Relaxed structures: Fm-3m CsF(110) on Pm-3m BaSnO3(110)

1 cell of CsF(110) on 1 of BaSnO3(110), with [1-10] along [001]; the film is strained by −2.0% and −2.0% in the plane and +2.1% along its normal. The learned potential PET-MAD placed the film on the substrate, for up to three pairs of terminations. DFT then relaxed up to 6 Å on each side of the interface, with the rest of the substrate held and the rest of the film rigid, and the same atoms of each slab alone.

The interface (7 Ba, 9 Cs, 9 F, 21 O and 7 Sn atoms), relaxed in r2SCAN+rVV10:
53
Lattice="4.1233 0 0 0 5.8312 0 0 0 53.76" pbc="T T F"
O 2.063 4.471 7.403
Ba 0.001 5.684 8.411
O 0.001 2.621 8.555
Sn 2.063 2.974 8.652
O 2.062 1.304 9.85
O 2.058 4.23 10.223
O 4.123 0.017 11.482
Ba 4.121 2.889 11.533
Sn 2.061 5.826 11.486
O 2.062 1.458 12.955
O 2.062 4.373 12.955
Ba 0 0 14.413
O 0 2.916 14.413
Sn 2.062 2.916 14.413
O 2.062 1.458 15.87
O 2.062 4.373 15.87
O 0 0 17.328
Sn 2.062 0 17.328
Ba 0 2.916 17.328
O 2.062 1.458 18.786
O 2.062 4.373 18.786
Ba 0 0 20.244
O 0 2.916 20.244
Sn 2.062 2.916 20.244
O 2.062 1.458 21.702
O 2.062 4.373 21.702
O 0 0.022 23.132
Ba 0 2.898 23.111
Sn 2.062 5.827 23.174
O 2.062 4.246 24.443
O 2.062 1.278 24.811
Sn 2.062 2.949 25.952
O 0.001 2.684 26.057
Ba 0.001 5.729 26.374
O 2.063 4.28 27.363
F 0.005 0.553 28.833
Cs 0.002 3.353 29.332
Cs 2.069 0.395 31.094
F 2.065 3.313 31.398
F 0.006 0.382 33.29
Cs 0.004 3.297 33.446
Cs 2.067 0.379 35.537
F 2.067 3.295 35.537
F 0.005 0.379 37.684
Cs 0.005 3.295 37.684
Cs 2.067 0.379 39.831
F 2.067 3.295 39.831
F 0.01 0.38 41.937
Cs 4.12 3.295 42.016
Cs 2.078 0.385 44.144
F 2.059 3.303 44.323
F 0.018 0.378 46.123
Cs 4.123 3.297 46.337

The strained slab of Fm-3m CsF(110) alone (9 Cs and 9 F atoms), relaxed in r2SCAN+rVV10:
18
Lattice="4.1233 0 0 0 5.8312 0 0 0 30.72" pbc="T T F"
Cs 0.001 3.278 6.763
F 0.007 0.362 6.939
F 2.064 3.28 8.765
Cs 2.068 0.364 8.918
Cs 0.011 3.283 11.047
F 0.006 0.368 11.115
Cs 2.069 0.366 13.221
F 2.069 3.282 13.221
F 0.007 0.366 15.368
Cs 0.007 3.282 15.368
Cs 2.069 0.366 17.516
F 2.069 3.282 17.516
F 0.012 0.367 19.622
Cs 4.122 3.282 19.7
Cs 2.08 0.372 21.828
F 2.061 3.29 22.007
F 0.02 0.365 23.807
Cs 0.002 3.284 24.022
